Relaxed structures: Pt3Cu on amorphous SiO2

The learned potential PET-MAD made the oxide and the electrode by melting and quenching. DFT then relaxed the atoms toward forces of 0.1 eV/Å.

A periodic stack of oxide and electrode (Cu21O68Pt64Si34), relaxed in r2SCAN:
187
Lattice="10.5 0 0 0 10.5 0 0 0 26.2913" pbc="T T T"
Si 5.749 1.328 0.103
Si 2.595 7.554 0.235
O 6.87 7.943 0.28
O 4.321 1.989 0.41
O 2.123 6 0.359
Si 5.408 8.697 0.447
O 9.367 9.063 0.413
O 8.667 3.43 0.622
Si 3.125 2.812 1.119
Si 8.255 8.159 1.143
O 6.822 1.636 1.263
O 2.183 8.536 1.455
O 9.032 6.812 1.663
Si 8.178 2.347 1.796
O 2.119 1.865 1.943
O 5.072 8.885 2.008
O 3.76 3.904 2.142
O 9.266 1.192 2.178
O 7.735 8.932 2.452
Si 1.937 9.127 2.977
O 0.36 9.625 2.97
Si 6.242 9.06 3.075
O 7.792 3.055 3.217
Si 9.338 6.434 3.209
Si 9.945 0.402 3.463
Si 2.092 1.492 3.527
O 2.72 10.47 3.51
O 0.005 5.33 3.658
O 6.238 0.013 3.759
Si 3.888 3.893 3.771
O 7.95 5.992 3.924
O 2.542 7.918 3.886
O 0.565 1.424 4.082
O 6.011 7.86 4.093
O 5.382 3.46 4.185
O 10.019 7.543 4.249
O 2.903 2.683 4.291
O 3.598 5.401 4.304
O 8.782 0.024 4.563
Si 6.894 3.106 4.573
Si 3.092 6.816 4.95
Si 7.222 0.142 5.055
Si 0.189 6.255 5.072
O 6.997 1.713 5.472
Si 7.946 5.712 5.547
O 7.429 4.183 5.654
O 1.669 6.391 5.688
Si 5.904 7.905 5.701
O 4.308 7.463 5.872
O 6.593 9.428 6.03
O 9.491 5.81 6.101
O 6.92 6.76 6.263
Pt 3.198 0.025 7.399
Cu 7.107 2.334 7.594
Pt 1.819 2.26 7.733
Pt 0.605 10.46 7.722
Pt 4.54 2.104 8.049
Cu 6.095 0.027 8.235
Pt 9.621 2.081 8.186
Pt 1.836 6.192 8.598
Pt 0.053 8.095 8.592
Pt 8.673 10.156 8.579
Pt 2.932 8.428 8.818
Pt 0.43 4.177 8.952
Pt 5.789 4.123 9.083
Cu 4.381 6.279 9.08
Cu 8.017 7.77 9.07
Pt 8.332 4.197 9.226
Pt 3.149 4.07 9.25
Pt 5.491 8.421 9.511
Pt 4.043 0.151 9.91
Pt 7.264 1.699 9.964
Cu 1.351 10.039 10.093
Pt 1.879 1.974 10.321
Pt 6.723 6.174 10.515
Pt 9.602 6.177 10.533
Pt 9.76 1.008 10.75
Pt 7.31 9.705 10.843
Pt 1.428 7.568 10.864
Cu 9.702 8.865 10.878
Pt 4.824 2.425 10.962
Cu 1.728 5.082 11.183
Pt 10.118 3.549 11.376
Pt 4.41 5.082 11.503
Pt 7.109 3.714 11.691
Pt 3.035 9.364 11.98
Pt 5.31 0.17 12.285
Pt 5.311 7.805 12.272
Pt 7.998 7.631 12.425
Pt 1.173 0.752 12.516
Pt 2.74 3.099 12.525
Pt 7.827 1.129 12.646
Pt 2.861 6.861 12.935
Pt 8.919 5.131 13.134
Pt 0.079 7.29 13.134
Pt 9.573 9.734 13.346
Cu 5.119 2.935 13.444
Pt 6.21 5.561 13.495
Pt 1.003 4.839 13.718
Pt 10.045 2.483 13.802
Pt 3.305 0.864 14.063
Cu 1.85 8.941 14.18
Pt 7.502 3.152 14.316
Cu 7.101 9.115 14.302
Pt 3.639 4.846 14.352
Pt 4.417 8.923 14.54
Pt 5.905 0.889 14.764
Pt 8.384 6.897 15.009
Pt 0.753 0.494 15.146
Pt 2.005 2.862 15.273
Pt 8.491 0.796 15.411
Pt 1.807 6.745 15.511
Cu 10.207 8.559 15.509
Cu 9.567 4.52 15.578
Pt 5.802 6.937 15.741
Pt 5.655 4.094 15.854
Cu 3.761 0.278 16.489
Pt 5.98 9.533 16.733
Pt 10.233 2.434 16.872
Pt 1.775 9.222 16.948
Pt 3.827 5.563 17.008
Cu 3.922 8.11 17.04
Pt 7.747 3.041 17.133
Pt 10.133 6.497 17.118
Cu 5.704 1.64 17.164
Pt 3.628 2.929 17.275
Pt 7.596 5.681 17.331
Pt 1.366 4.437 17.378
Pt 8.218 8.384 17.367
Cu 1.791 1.221 17.547
Pt 10.003 10.357 17.456
Cu 7.681 0.495 17.89
Pt 2.002 6.907 18.246
Cu 5.928 7.358 18.249
Cu 9.516 4.377 18.342
Cu 5.713 4.251 18.353
Cu 10.436 8.293 18.793
O 3.681 9.768 20.126
O 5.022 4.584 20.348
O 8.197 0.482 20.443
O 3.657 2.126 20.361
O 5.387 7.361 20.44
O 10.287 9.101 20.641
Si 4.873 8.905 20.847
Si 3.285 0.655 20.933
O 6.143 2.329 20.951
O 5.968 10.112 20.956
O 1.677 0.58 21.084
Si 4.726 3.118 21.082
Si 6.859 0.937 21.282
Si 5.3 5.923 21.3
Si 8.93 9.813 21.306
Si 0.739 9.962 21.729
O 7.878 8.764 21.959
O 6.594 5.474 22.23
O 4.01 5.992 22.286
O 9.894 0.091 22.404
O 4.037 0.644 22.408
O 4.328 8.598 22.35
O 4.194 3.463 22.586
O 7.446 1.149 22.79
O 1.521 9.037 22.777
Si 4.454 9.868 23.349
Si 3.922 4.842 23.443
Si 7.284 8.679 23.496
O 6.036 9.731 23.779
Si 6.651 5.683 23.896
O 6.626 7.29 23.91
O 2.504 4.939 24.209
Si 7.775 1.675 24.285
O 8.768 2.953 24.267
O 8.671 8.829 24.297
O 5.227 5.066 24.422
Si 1.779 9.3 24.362
O 3.292 9.913 24.491
O 7.887 5.197 24.853
O 0.524 10.154 24.945
O 6.344 1.954 25.008
O 1.784 7.927 25.169
O 8.571 0.656 25.261
Si 9.466 9.826 25.289
Si 8.99 4.085 25.421
O 0.025 4.689 25.405
Si 1.66 4.809 25.62
O 4.194 7.774 26.182
O 5.54 10.227 26.223
O 2.205 3.447 26.259

A periodic stack of oxide and electrode (Cu21O68Pt64Si34), relaxed in r2SCAN:
187
Lattice="10.5 0 0 0 10.5 0 0 0 27.1636" pbc="T T T"
O 4.183 10.393 0.12
O 1.981 5.9 0.165
O 3.327 3.623 0.625
O 5.852 8.443 0.892
Si 7.283 7.722 1.063
O 0.133 7.531 1.206
O 8.404 8.818 1.418
Si 4.853 9.627 1.353
Si 1.105 6.271 1.485
O 2.277 1.374 1.788
O 0.274 4.911 1.822
O 0.094 10.14 1.857
Si 3.112 2.777 2.017
O 3.599 8.86 2.037
Si 9.88 8.697 2.062
O 5.668 0.239 2.183
O 7.154 6.565 2.226
Si 0.911 0.866 2.55
O 0.037 2.256 2.701
O 4.52 2.494 2.724
O 2.058 6.773 2.712
O 2.207 3.672 3.021
Si 0.587 3.78 2.96
O 4.618 6.554 2.961
Si 3.385 7.62 3.054
Si 5.372 1.278 3.393
Si 6.113 6.935 3.418
O 9.707 8.196 3.598
O 6.3 8.574 3.671
O 1.32 0.186 3.965
O 6.732 1.903 4.001
O 0.023 4.399 4.304
O 4.437 0.438 4.436
O 3.393 8.319 4.509
O 7.983 4.156 5.001
O 6.364 6.66 5.032
Si 9.538 8.033 5.21
Si 6.55 8.316 5.287
Si 3.963 9.644 5.286
Si 7.288 2.674 5.359
Si 9.432 4.782 5.419
Si 1.128 10.367 5.542
O 9.541 6.424 5.597
O 8.077 8.608 5.724
O 0.183 9.043 5.811
O 8.546 1.789 5.947
O 5.352 9.121 6.049
O 0.537 1.273 6.117
O 2.64 10.096 6.135
O 6.096 2.752 6.386
O 9.95 3.86 6.703
Si 9.833 2.155 6.874
Cu 4.721 5.754 7.496
Cu 5.951 1.715 7.915
Pt 1.984 2.197 8.086
Cu 6.526 7.319 8.408
Pt 4.17 3.582 8.549
Cu 0.158 4.35 8.677
Pt 3.949 7.73 8.764
Pt 2.476 5.58 8.912
Pt 1.594 10.282 9.03
Pt 10.088 1.659 9.058
Cu 5.706 9.602 9.059
Pt 6.405 4.973 9.194
Pt 3.976 0.987 9.358
Pt 7.702 0.644 9.66
Pt 8.665 6.151 9.657
Pt 1.388 7.821 9.848
Pt 8.582 3.51 10.1
Cu 7.766 8.563 10.086
Pt 5.98 2.591 10.286
Pt 2.024 3.375 10.35
Pt 9.888 9.914 10.562
Pt 5.593 7.181 10.761
Pt 3.501 9.289 10.777
Pt 0.604 5.511 10.912
Pt 4.378 4.698 11.058
Pt 1.563 0.941 11.361
Pt 5.64 0.173 11.458
Pt 9.621 7.538 11.691
Pt 6.929 4.497 11.935
Pt 3.06 6.873 11.892
Pt 3.814 2.323 12.005
Pt 10.473 2.97 12.005
Pt 7.733 1.789 12.179
Pt 1.26 8.988 12.408
Pt 7.952 9.608 12.519
Cu 2.37 4.454 12.829
Pt 7.291 6.951 12.777
Pt 9.242 5.088 12.935
Cu 10.121 0.574 13.049
Pt 5.11 8.427 13.125
Pt 3.445 0.004 13.25
Pt 4.876 5.598 13.507
Pt 0.918 6.491 13.52
Pt 5.649 2.96 13.659
Pt 1.811 2.17 13.835
Pt 6.087 0.279 14.118
Cu 9.73 8.655 14.087
Pt 8.996 2.784 14.226
Cu 2.855 8.063 14.325
Cu 7.224 4.817 14.592
Cu 7.201 8.386 14.864
Pt 1.365 10.129 14.899
Cu 9.024 6.479 15.04
Pt 8.728 0.25 15.145
Pt 2.842 5.615 15.22
Pt 4.051 1.788 15.3
Pt 0.421 4.477 15.294
Pt 4.997 7.208 15.592
Cu 4.165 9.676 15.663
Pt 6.866 2.228 15.859
Pt 0.737 7.686 15.906
Pt 0.318 1.926 16.044
Pt 5.088 4.338 16.022
Cu 8.645 3.936 16.627
Pt 6.613 10.134 16.639
Pt 7.126 6.084 16.838
Pt 2.54 3.379 16.867
Pt 8.676 8.232 16.962
Pt 2.443 0.733 17.235
Pt 10.494 10.089 17.239
Pt 9.853 5.926 17.516
Pt 1.998 5.911 17.709
Pt 8.744 1.612 17.755
Pt 2.255 8.662 17.802
Cu 4.559 2.059 17.878
Cu 0.228 3.568 17.976
Pt 4.354 7.149 18.104
Pt 4.474 9.885 18.222
Pt 6.643 3.413 18.253
Cu 4.233 4.625 18.346
Pt 6.624 8.371 18.651
Cu 0.034 8.018 18.795
Pt 6.573 0.76 18.972
Cu 8.672 9.82 18.96
Cu 6.351 5.813 19.116
O 0.738 3.043 19.953
O 3.061 1.94 20.766
O 0.89 0.412 21.041
Si 1.464 1.924 20.98
O 5.588 0.822 21.058
O 6.663 5.479 21.059
O 0.566 8.121 21.118
Si 0.268 3.969 21.267
O 9.152 4.034 21.284
Si 4.468 1.968 21.523
O 5.135 3.413 21.576
O 0.828 5.469 21.573
Si 8.129 5.17 21.804
O 8.966 6.541 21.855
Si 0.767 9.563 21.932
Si 0.067 6.834 22.017
O 1.005 2.881 22.254
Si 5.84 4.662 22.281
Si 5.468 0.077 22.535
O 4.749 9.131 22.546
O 2.114 9.401 22.814
O 9.915 9.599 22.857
O 4.367 1.248 22.997
O 7.286 4.509 23.072
O 4.727 5.361 23.163
O 6.824 0.139 23.393
Si 3.461 8.894 23.544
O 0.236 7.286 23.589
O 3.353 7.35 24.003
Si 9.765 8.521 24.096
O 8.321 7.818 24.316
O 0.502 1.42 24.44
Si 4.409 6.223 24.503
O 3.783 9.757 24.848
O 5.804 6.942 24.913
Si 6.944 0.29 25.023
O 8.409 0.905 25.378
Si 7.111 7.757 25.405
O 10.167 9.45 25.379
Si 10.01 0.589 25.489
O 5.634 1.122 25.508
O 3.776 5.226 25.615
O 2.939 1.554 25.702
Si 1.405 2.053 25.695
O 6.769 9.319 25.661
Si 4.141 0.493 25.819
O 1.552 3.666 25.871
O 0.334 1.294 26.748
Si 2.67 4.596 26.654
O 7.62 7.07 26.777

A periodic stack of oxide and electrode (Cu21O68Pt64Si34), relaxed in r2SCAN:
187
Lattice="10.5 0 0 0 10.5 0 0 0 27.6504" pbc="T T T"
Si 2.212 5.389 0.109
O 10.43 2.1 0.358
O 0.642 5.54 0.541
Si 0.96 9.592 0.455
Si 10.158 6.842 0.574
O 0.517 8.143 0.971
O 5.687 8.581 1.094
O 3.076 4.623 1.27
Si 3.223 2.994 1.436
O 8.946 6.757 1.629
O 0.949 0.118 1.7
Si 0.488 1.676 1.834
O 1.821 2.54 2.116
O 6.327 0.444 2.335
O 4.43 2.394 2.308
Si 6.115 9.31 2.462
O 9.83 1.905 2.95
O 7.496 8.585 2.991
Si 8.584 7.36 3.09
Si 5.57 1.638 3.179
O 4.752 9.101 3.329
O 6.45 2.864 3.77
O 10.016 7.712 3.825
O 7.958 6.128 3.921
O 2.543 0.299 4.082
O 9.667 4.072 4.444
Si 3.989 10.065 4.39
O 5.008 0.84 4.49
Si 9.65 2.44 4.495
O 3.971 5.016 5.037
O 1.539 6.078 4.984
Si 8.703 5.243 5.058
O 0.455 1.805 5.211
Si 0.289 7.142 5.159
Si 1.951 1.21 5.333
O 8.249 2.076 5.307
Si 6.894 3.067 5.335
O 2.979 2.453 5.486
O 3.748 9.107 5.654
O 7.492 4.497 5.814
Si 2.825 5.809 5.947
O 9.629 6.268 5.923
O 0.952 8.409 5.894
Si 3.949 3.633 5.968
O 5.465 3.05 6.189
O 1.981 0.136 6.531
Si 2.404 8.842 6.585
O 2.981 7.145 6.867
O 2.939 4.508 7.036
Pt 10.011 9.139 8.633
Pt 2.116 9.957 8.563
Pt 9.088 1.179 8.803
Pt 7.355 9.337 8.838
Pt 6.256 1.206 8.947
Pt 9.944 3.823 8.947
Cu 3.488 7.094 8.852
Cu 4.73 9.501 8.939
Pt 2.12 4.651 9.176
Pt 3.726 1.573 9.293
Pt 0.134 6.424 9.514
Pt 1.042 1.86 9.58
Pt 6.119 7.17 9.629
Pt 8.15 5.57 9.786
Pt 7.742 3.048 10.184
Pt 4.448 5.315 10.511
Pt 1.744 8.35 10.466
Pt 8.778 7.922 10.649
Pt 7.771 0.235 11.001
Pt 10.391 10.215 10.951
Pt 5.272 2.868 11.088
Pt 4.182 7.973 11.141
Pt 5.092 0.17 11.267
Pt 2.464 0.28 11.317
Pt 2.626 3.169 11.262
Cu 0.093 4.306 11.325
Pt 2.014 5.973 11.502
Pt 9.506 2.023 11.857
Pt 6.723 4.937 11.919
Pt 6.587 8.582 12.122
Pt 0.318 8.193 12.788
Pt 8.413 6.828 13.001
Cu 8.707 4.049 13.152
Cu 5.202 6.714 13.203
Pt 6.739 1.259 13.252
Cu 2.94 4.521 13.342
Pt 0.783 0.33 13.368
Pt 3.288 1.746 13.405
Pt 3.919 9.479 13.36
Pt 8.663 9.707 13.406
Pt 0.842 3.049 13.491
Pt 0.299 5.661 13.584
Pt 5.298 3.461 13.768
Pt 2.627 7.166 13.879
Cu 9.21 1.722 14.355
Cu 6.121 8.688 14.603
Pt 6.991 5.37 14.653
Cu 5.018 0.541 15.171
Pt 4.191 5.438 15.223
Cu 7.258 2.817 15.303
Cu 0.515 7.781 15.317
Pt 2.447 0.184 15.413
Pt 9.689 4.114 15.488
Pt 8.386 7.761 15.531
Pt 7.509 0.117 15.616
Cu 1.739 4.554 15.581
Pt 10.23 10.213 15.725
Cu 3.9 8.596 15.761
Cu 0.859 2.132 15.881
Pt 3.601 2.733 15.916
Pt 5.825 6.98 16.636
Pt 2.546 6.73 16.742
Pt 5.775 4.244 16.862
Cu 0.158 6.041 16.971
Pt 8.997 1.905 17.053
Pt 8.153 5.554 17.071
Cu 1.77 9.158 17.269
Pt 5.771 9.552 17.317
Pt 6.052 1.655 17.385
Pt 9.866 8.533 17.743
Pt 3.588 0.545 17.812
Cu 0.34 0.442 18.113
Cu 8.105 10.359 18.133
Pt 1.829 2.46 18.157
Pt 10.159 3.883 18.298
Cu 4.183 3.168 18.508
Pt 7.411 7.965 18.517
Pt 7.543 3.476 18.63
Pt 4.457 5.798 18.626
Pt 3.794 8.394 18.581
Pt 2.007 4.953 18.756
Cu 1.269 7.386 18.923
Pt 9.389 6.324 19.233
Pt 6.79 5.709 19.619
O 7.371 1.475 20.43
Cu 3.038 6.714 20.443
O 9.805 10.342 21.006
O 9.73 2.489 21.054
Si 8.838 1.151 21.21
O 10.276 7.509 21.376
O 5.449 0.143 21.736
O 0.489 4.848 21.696
Si 6.537 1.343 21.877
Si 9.994 9.027 21.983
Si 10.23 3.488 22.206
Si 0.446 6.34 22.333
O 7.992 1.036 22.623
O 1.962 6.926 22.629
O 8.542 8.903 22.633
O 5.802 2.47 22.814
O 3.483 9.056 22.815
O 0.784 9.234 22.983
O 8.985 3.998 23.145
Si 4.815 9.932 23.066
O 0.7 2.597 23.162
Si 2.13 8.388 23.405
O 6.034 9.032 23.629
O 10.129 6.25 23.735
Si 7.625 8.97 23.939
O 4.433 0.634 24.096
Si 5.249 2.037 24.307
Si 9.426 4.928 24.417
O 7.898 7.588 24.666
Si 0.585 2.632 24.78
O 8.088 10.163 24.912
O 2.237 8.172 25.003
O 4.346 3.141 25.058
O 0.102 4.13 25.192
O 6.479 1.728 25.297
O 9.989 1.625 25.371
O 1.986 2.198 25.418
O 8.217 5.249 25.438
Si 7.229 0.494 25.998
Si 8.081 6.772 26.015
Si 3.126 3.08 26.129
O 4.515 8.191 26.296
O 2.521 4.549 26.402
Si 2.929 8.176 26.485
O 6.26 9.918 26.665
O 9.481 7.062 26.769
Si 9.773 1.13 26.891
O 6.831 7.176 26.942
O 10.39 10.143 27.023
O 8.187 1.087 27.142
Si 5.843 8.451 27.164
O 2.39 9.443 27.344
O 2.667 6.875 27.387
O 3.473 2.42 27.569

A periodic stack of oxide and electrode (Cu21O68Pt64Si34), relaxed in r2SCAN:
187
Lattice="10.5 0 0 0 10.5 0 0 0 26.585" pbc="T T T"
Si 7.609 3.988 0.156
O 6.342 4.982 0.243
O 0.285 2.685 0.443
Si 4.829 5.414 0.616
O 8.962 4.685 0.685
O 2.8 2.085 0.929
O 9.137 9.494 0.901
O 7.402 2.67 1.066
O 0.98 5.152 1.103
Si 10.323 4.024 1.238
O 4.727 6.821 1.436
Si 3.634 8.026 1.419
O 4.178 4.263 1.533
O 2.173 7.426 1.708
O 5.146 1.827 1.945
O 10.048 7.212 1.926
Si 3.824 2.755 1.977
Si 0.976 6.447 2.081
Si 9.505 8.695 2.25
Si 6.636 2.231 2.413
O 3.923 9.144 2.531
O 10.136 3.741 2.829
O 8.124 8.72 3.106
O 0.192 9.366 3.115
O 7.493 1.077 3.173
O 3.153 2.837 3.439
O 6.465 3.458 3.485
O 7.354 6.215 3.474
O 1.083 5.841 3.591
O 1.108 1.208 3.678
Si 7.17 7.773 3.962
Si 4.451 9.36 4.036
Si 0.224 4.559 4.114
O 4.934 0.396 4.221
O 5.706 8.328 4.192
Si 0.373 10.426 4.316
Si 2.05 2.273 4.472
Si 8.03 1.004 4.722
O 9.405 0.259 4.852
O 9.465 5.163 4.947
Si 7.987 5.764 4.933
O 1.138 3.537 4.964
Si 6.713 3.349 5.094
O 3.336 9.176 5.177
O 8.121 2.539 5.25
O 7.871 7.351 5.444
O 6.974 0.266 5.711
Si 5.449 0.858 5.705
O 2.7 1.453 5.686
O 6.93 4.822 5.701
O 1.134 9.945 5.669
O 5.534 2.487 5.782
Si 2.794 10.371 6.261
O 4.492 0.174 6.788
Cu 8.314 7.844 7.247
Cu 0.289 6.73 7.341
Pt 0.067 9.185 7.392
Pt 2.658 6.109 7.878
Pt 0.77 4.376 8.075
Pt 9.088 2.851 8.32
Pt 2.225 10.279 8.523
Pt 9.048 5.479 8.639
Pt 0.948 1.932 8.864
Pt 4.828 5.313 8.853
Pt 9.324 0.26 9.047
Pt 4.795 2.699 9.004
Pt 6.982 9.301 9.022
Pt 4.688 0.115 9.151
Pt 7.031 1.413 9.213
Pt 6.897 6.747 9.23
Pt 4.448 7.965 9.164
Pt 1.556 7.936 9.318
Pt 9.355 8.017 9.423
Pt 7.071 4.04 9.514
Pt 2.651 3.923 9.75
Cu 9.76 3.67 10.646
Pt 2.848 1.416 10.861
Pt 0.21 6.135 10.891
Pt 2.927 6.386 10.881
Pt 0.113 1.102 11.234
Pt 4.963 4.217 11.3
Pt 2.809 9.253 11.299
Cu 5.433 6.775 11.391
Pt 5.452 9.362 11.405
Pt 5.554 1.575 11.483
Pt 0.22 8.948 11.541
Pt 8.093 9.198 11.532
Cu 8.107 1.311 11.553
Pt 8.116 6.45 11.63
Pt 1.39 3.722 12.021
Pt 7.624 3.805 12.099
Cu 1.344 6.951 12.99
Pt 3.76 2.786 13.185
Pt 9.9 5.153 13.211
Pt 3.414 5.392 13.246
Cu 6.757 0.135 13.348
Pt 3.968 0.146 13.35
Pt 1.567 1.298 13.402
Pt 9.695 2.53 13.388
Pt 3.924 7.976 13.358
Pt 6.657 8.031 13.53
Pt 9.483 10.395 13.515
Pt 6.1 5.436 13.58
Pt 9.375 7.714 13.733
Cu 6.174 2.653 13.916
Pt 1.544 9.209 14.043
Pt 1.557 4.175 14.667
Pt 8.037 4.249 14.846
Pt 8.101 1.433 15.289
Cu 2.382 6.864 15.257
Cu 7.821 9.406 15.326
Cu 3.058 1.823 15.444
Pt 4.451 4.263 15.372
Cu 0.407 0.704 15.496
Pt 5.467 0.692 15.474
Pt 5.058 6.959 15.568
Cu 3.595 9.288 15.578
Pt 10.258 5.936 15.747
Cu 7.723 6.839 15.735
Pt 10.281 8.721 16.039
Pt 10.047 3.087 16.149
Pt 6.337 2.935 16.63
Pt 5.806 9.011 17.026
Pt 1.516 4.511 17.333
Cu 1.715 9.745 17.33
Cu 3.657 5.782 17.369
Pt 1.568 1.758 17.533
Pt 8.211 4.443 17.549
Pt 3.931 0.418 17.596
Pt 9.651 0.58 17.62
Cu 7.078 0.665 17.585
Cu 6.069 6.007 17.56
Pt 1.463 7.157 17.599
Pt 3.814 3.146 17.667
Cu 3.647 8.207 17.796
Pt 8.201 8.85 17.795
Pt 9.438 6.656 18.061
Cu 10.131 3.081 18.606
Cu 0.011 8.932 18.86
O 6.803 5.045 19.044
Si 3.592 3.299 19.897
Si 6.494 4.318 20.431
O 2.428 4.395 20.517
O 2.665 2.058 20.632
O 10.464 3.123 20.647
O 5.056 3.58 20.597
O 7.714 3.231 20.654
O 0.028 9.107 20.981
O 9.094 0.999 21.187
Si 1.57 3.16 21.16
Si 9.023 2.622 21.335
O 8.729 6.981 21.431
O 6.531 5.474 21.596
Si 9.952 10.386 21.945
Si 9.795 8.014 22.037
Si 7.537 6.404 22.418
O 1.402 3.075 22.755
O 9.084 9.298 22.812
O 0.56 0.542 22.922
O 8.96 2.993 22.892
O 0.275 7.259 23.074
O 6.912 7.714 23.135
O 2.475 5.223 23.577
O 8.241 5.511 23.555
Si 1.449 4.054 24.017
Si 8.889 4.123 24.041
O 3.579 7.514 24.149
O 5.208 9.541 24.27
O 10.427 4.443 24.437
Si 6.56 8.587 24.447
Si 0.789 0.132 24.492
O 1.393 9.142 24.503
Si 0.605 7.73 24.611
Si 2.93 6.187 24.778
O 7.95 3.547 25.218
Si 4.412 8.435 25.179
O 7.633 9.461 25.232
O 9.875 0.155 25.265
O 1.75 1.05 25.364
O 2.144 3.501 25.357
O 1.511 6.681 25.417
O 9.748 7.976 25.441
O 5.808 7.609 25.532
O 3.917 5.556 25.867
Si 9.086 9.395 25.883
Si 1.727 2.317 26.361
O 3.629 8.764 26.547

A periodic stack of oxide and electrode (Cu21O68Pt64Si34), relaxed in r2SCAN:
187
Lattice="10.5 0 0 0 10.5 0 0 0 27.2702" pbc="T T T"
O 5.878 4.304 0.049
Si 0.918 5.974 0.229
O 1.57 1.692 0.396
Si 0.623 3.027 0.559
O 4.831 7.945 0.735
O 7.645 9.447 0.716
O 1.135 4.512 0.911
O 1.103 9.63 0.932
O 0.487 7.078 1.34
Si 5.787 5.012 1.488
O 7.018 6.136 1.633
O 10.016 2.75 1.725
O 4.303 5.629 1.721
Si 4.179 7.238 2.034
Si 1.206 8.39 1.985
Si 7.669 9.896 2.24
O 6.396 0.439 2.305
O 2.717 7.888 2.281
O 9.128 0.047 2.552
O 6.379 4.194 2.805
O 9.04 4.887 3.015
Si 7.511 5.403 3.037
Si 9.801 3.473 3.159
O 7.429 8.72 3.335
O 5.037 7.447 3.366
O 0.498 8.931 3.361
Si 5.676 0.669 3.71
Si 10.254 10.341 3.715
O 0.937 0.989 3.862
O 4.368 1.593 3.94
O 0.764 3.608 3.893
O 8.91 2.539 4.134
Si 6.387 7.777 4.197
O 7.239 6.365 4.295
O 5.277 9.743 4.387
O 6.814 1.282 4.683
Si 1.16 2.32 4.803
O 9.409 0.076 5.113
Si 3.932 1.635 5.538
Si 9.101 1.645 5.486
O 2.572 2.478 5.534
O 6.002 8.045 5.8
O 0.055 2.225 6.035
O 3.771 0.107 6.108
Si 5.114 9.5 6.064
Si 6.55 1.439 6.285
O 5.174 2.311 6.397
O 8.033 1.96 6.677
O 6.282 10.433 6.817
Pt 10.361 4.056 7.406
Cu 6.027 7.519 7.875
Cu 3.783 8.992 7.987
Pt 3.558 6.553 8.238
Pt 2.099 4.498 8.632
Pt 1.398 8.114 8.552
Pt 1.942 0.175 8.83
Pt 10.377 6.037 8.925
Pt 9.795 9.912 8.891
Pt 8.43 7.676 9.115
Pt 0.394 2.352 9.312
Pt 6.955 9.824 9.345
Pt 3.238 2.326 9.485
Pt 8.687 4.08 9.514
Pt 6.749 5.738 9.632
Pt 4.543 0.117 9.813
Cu 5.809 2.392 9.763
Pt 8.28 1.552 9.966
Pt 4.981 7.833 10.132
Pt 4.367 4.674 10.157
Pt 2.325 6.407 10.643
Cu 2.626 9.042 10.644
Pt 0.489 0.366 11.017
Pt 0.075 7.989 10.98
Cu 1.818 3.736 11.15
Cu 10.288 5.386 11.337
Pt 8.472 9.794 11.446
Pt 7.121 3.644 11.592
Cu 8.117 7.006 11.602
Pt 9.864 2.903 11.737
Cu 6.431 0.948 11.797
Pt 4.312 2.549 11.993
Cu 6.183 8.813 12.07
Pt 5.795 5.962 12.162
Pt 4.052 10.399 12.434
Pt 3.768 7.709 12.59
Pt 1.841 1.672 12.781
Pt 3.313 5.006 12.825
Pt 1.525 9.39 12.986
Pt 1.228 6.669 13.115
Pt 9.85 0.716 13.375
Cu 0.894 4.055 13.512
Pt 9.537 8.366 13.517
Pt 9.211 5.658 13.605
Pt 5.733 3.828 13.911
Pt 7.4 10.199 13.892
Pt 8.456 3.058 13.952
Pt 7.119 7.322 14.075
Cu 5.327 1.271 14.251
Pt 5.076 8.964 14.55
Pt 3.192 3.027 14.651
Cu 4.745 6.243 14.727
Pt 2.912 0.354 14.906
Cu 0.734 2.074 15.198
Pt 2.605 8.098 15.152
Cu 2.309 5.456 15.263
Cu 0.186 7.103 15.42
Pt 7.421 5.024 15.525
Pt 0.426 9.779 15.55
Pt 8.876 1.019 15.811
Pt 10.258 4.372 15.835
Pt 8.525 8.713 16.03
Pt 6.687 2.574 16.091
Pt 6.384 10.444 16.321
Pt 4.429 4.324 16.591
Pt 6.375 7.108 16.695
Cu 4.153 1.738 16.845
Cu 1.975 3.566 16.978
Pt 3.877 9.615 17.069
Pt 8.997 6.36 17.171
Pt 3.677 6.829 17.216
Pt 1.753 0.901 17.299
Cu 10.186 2.47 17.52
Pt 1.12 6.155 17.514
Cu 1.607 8.709 17.616
Pt 8.033 4.121 17.998
Cu 9.993 10.478 17.976
Pt 7.915 1.511 18.339
Pt 5.649 2.962 18.576
Pt 7.758 9.422 18.583
Pt 5.588 5.555 18.652
Pt 9.993 8.075 18.73
Pt 5.471 0.375 18.759
Pt 5.391 8.225 18.805
Cu 7.633 6.965 19.249
O 9.009 4.16 20.058
O 0.949 2.754 20.443
O 0.936 5.476 20.408
Si 0.086 4.107 20.68
O 2.154 0.344 21.408
O 2.193 7.976 21.445
Si 8.402 4.501 21.606
Si 1.621 6.418 21.61
Si 1.248 1.699 21.679
O 8.319 6.127 21.666
O 9.245 8.549 21.789
O 10.255 0.983 21.887
O 2.753 5.367 22.145
O 7.088 3.794 22.187
O 9.881 4.06 22.2
Si 2.059 9.425 22.26
Si 9.735 10.002 22.422
Si 9.33 7.095 22.534
O 0.367 6.605 22.599
O 2.014 2.753 22.76
O 4.53 3.521 23.005
Si 2.989 4.067 23.121
O 0.633 9.473 23.078
O 8.35 10.318 23.169
Si 6.088 3.238 23.378
O 3.106 9.601 23.484
O 6.436 1.653 23.604
O 8.86 6.879 24.062
Si 7.72 0.859 24.204
O 8.916 1.917 24.537
O 2.754 4.805 24.588
O 2.217 7.569 24.747
O 6.42 3.985 24.76
Si 2.662 9.144 24.984
Si 2.938 6.23 25.376
O 7.45 0.028 25.571
O 4.506 6.596 25.604
Si 9.017 6.662 25.66
O 1.608 10.165 25.715
O 3.973 9.169 25.918
O 6.434 8.221 25.96
Si 9.257 2.13 26.1
O 7.918 5.567 26.141
Si 7.07 4.19 26.223
O 10.407 6.063 26.239
O 8.944 8.201 26.192
O 10.448 3.184 26.354
Si 4.93 7.958 26.399
Si 7.656 9.153 26.425
O 9.869 0.721 26.732
O 7.922 2.868 26.687
O 2.386 6.228 26.893
Si 0.933 0.278 27.075
